Relaxed surfaces of InVO4 (P-1)

Miller indices refer to the conventional cell with roughly a = 7.0 Å, b = 8.4 Å, c = 9.6 Å, alpha = 96.7°, beta = 106.6°, gamma = 101.6°. A slab's termination, or an adsorbate's site, needn't be the most stable one. Unless it was free, the lattice is the bulk crystal's, which may come from another functional.

A (01-1) slab with H added as an adsorbate (HIn12O48V12, net moment 1 μB), relaxed in RPBE with the first 51 atoms held:
73
Lattice="7.0933 0 0 -2.6754 11.4787 0 0 0 27.06" pbc="T T F"
O 0.341 5.289 6.066
O 3.282 10.131 6.201
O 4.333 1.02 6.306
O 2.307 3.319 6.36
O 3.349 6.029 6.358
O 0.183 1.122 6.561
In 5.488 5.691 6.707
V 1.887 4.878 6.814
O -1.624 7.816 6.801
V 5.795 0.252 6.903
In 2.291 1.159 6.922
In 3.281 8.203 6.927
O 1.162 8.128 7.104
O -0.437 10.435 7.2
V -0.302 8.817 7.619
O 5.375 4.358 8.268
O 1.729 4.926 8.483
O 5.595 0.076 8.582
O 2.433 1.659 9.023
O 3.604 8.046 9.032
O -0.451 8.636 9.327
V 5.398 4.221 9.99
O 5.669 2.616 10.426
V 2.068 1.386 10.639
O 3.938 4.81 10.612
O -0.37 5.305 10.617
V 3.179 8.187 10.649
In 5.652 0.443 10.665
In 1.814 4.926 10.7
O 0.733 0.367 10.754
O 1.764 7.105 10.909
In -0.427 7.429 11.02
O 2.72 9.753 10.981
O 3.527 0.626 11.402
O 1.707 2.929 11.452
O 4.616 7.713 11.621
O 5.835 0.465 12.939
O 1.651 5.25 13.108
O -0.169 7.552 13.158
In 3.784 0.749 13.54
O -2.038 9.904 13.579
O 1.594 1.073 13.651
O 2.625 7.811 13.806
O 3.728 2.873 13.943
In 1.544 3.252 13.86
O -0.58 3.368 13.948
V 1.29 6.792 13.921
In 4.799 7.735 13.895
V -2.497 11.47 13.911
O 4.782 5.562 14.134
V 5.053 3.958 14.57
O 1.111 11.029 15.252
O 6.856 0.113 15.525
O 0.896 6.548 15.537
O 1.64 3.409 16.037
O 4.799 8.101 16.045
O 5.062 3.799 16.271
V 1.035 10.833 16.964
O 1.256 9.168 17.356
O -0.461 11.404 17.52
In 0.082 0.151 17.618
In 0.938 7.08 17.594
O 4.967 0.406 17.733
V 1.387 3.482 17.705
V 4.642 8.069 17.715
In 4.951 2.678 18.133
O 0.14 2.209 18.176
O 0.861 5.063 18.195
O 3.121 6.999 18.205
O 4.39 9.631 18.336
O -1.041 7.405 18.379
O 2.848 3.158 18.52
H 3.322 6.08 18.461

A (01-1) slab with H added as an adsorbate (HIn12O48V12, net moment 1 μB), relaxed in RPBE with the first 51 atoms held:
73
Lattice="7.0933 0 0 -2.6754 11.4787 0 0 0 27.06" pbc="T T F"
O 0.341 5.289 6.066
O 3.282 10.131 6.201
O 4.333 1.02 6.306
O 2.307 3.319 6.36
O 3.349 6.029 6.358
O 0.183 1.122 6.561
In 5.488 5.691 6.707
V 1.887 4.878 6.814
O -1.624 7.816 6.801
V 5.795 0.252 6.903
In 2.291 1.159 6.922
In 3.281 8.203 6.927
O 1.162 8.128 7.104
O -0.437 10.435 7.2
V -0.302 8.817 7.619
O 5.375 4.358 8.268
O 1.729 4.926 8.483
O 5.595 0.076 8.582
O 2.433 1.659 9.023
O 3.604 8.046 9.032
O -0.451 8.636 9.327
V 5.398 4.221 9.99
O 5.669 2.616 10.426
V 2.068 1.386 10.639
O 3.938 4.81 10.612
O -0.37 5.305 10.617
V 3.179 8.187 10.649
In 5.652 0.443 10.665
In 1.814 4.926 10.7
O 0.733 0.367 10.754
O 1.764 7.105 10.909
In -0.427 7.429 11.02
O 2.72 9.753 10.981
O 3.527 0.626 11.402
O 1.707 2.929 11.452
O 4.616 7.713 11.621
O 5.835 0.465 12.939
O 1.651 5.25 13.108
O -0.169 7.552 13.158
In 3.784 0.749 13.54
O -2.038 9.904 13.579
O 1.594 1.073 13.651
O 2.625 7.811 13.806
O 3.728 2.873 13.943
In 1.544 3.252 13.86
O -0.58 3.368 13.948
V 1.29 6.792 13.921
In 4.799 7.735 13.895
V -2.497 11.47 13.911
O 4.782 5.562 14.134
V 5.053 3.958 14.57
O 1.127 11.071 15.257
O 6.845 0.124 15.523
O 0.92 6.538 15.549
O 4.827 8.127 15.986
O 1.66 3.408 16.082
O 5.067 3.785 16.274
V 1.006 10.954 16.972
O 1.175 9.331 17.414
O 2.184 0.096 17.478
In 1.055 7.201 17.582
In -2.627 11.466 17.613
V 1.439 3.304 17.733
V 4.629 7.957 17.662
O 4.988 0.484 17.753
O 3.148 7.068 18.012
In 5.007 2.703 18.12
O 0.178 2.13 18.164
O -0.975 7.236 18.262
O 0.865 4.992 18.362
O 4.453 9.545 18.365
O 2.849 2.923 18.555
H 0.803 5.024 19.333
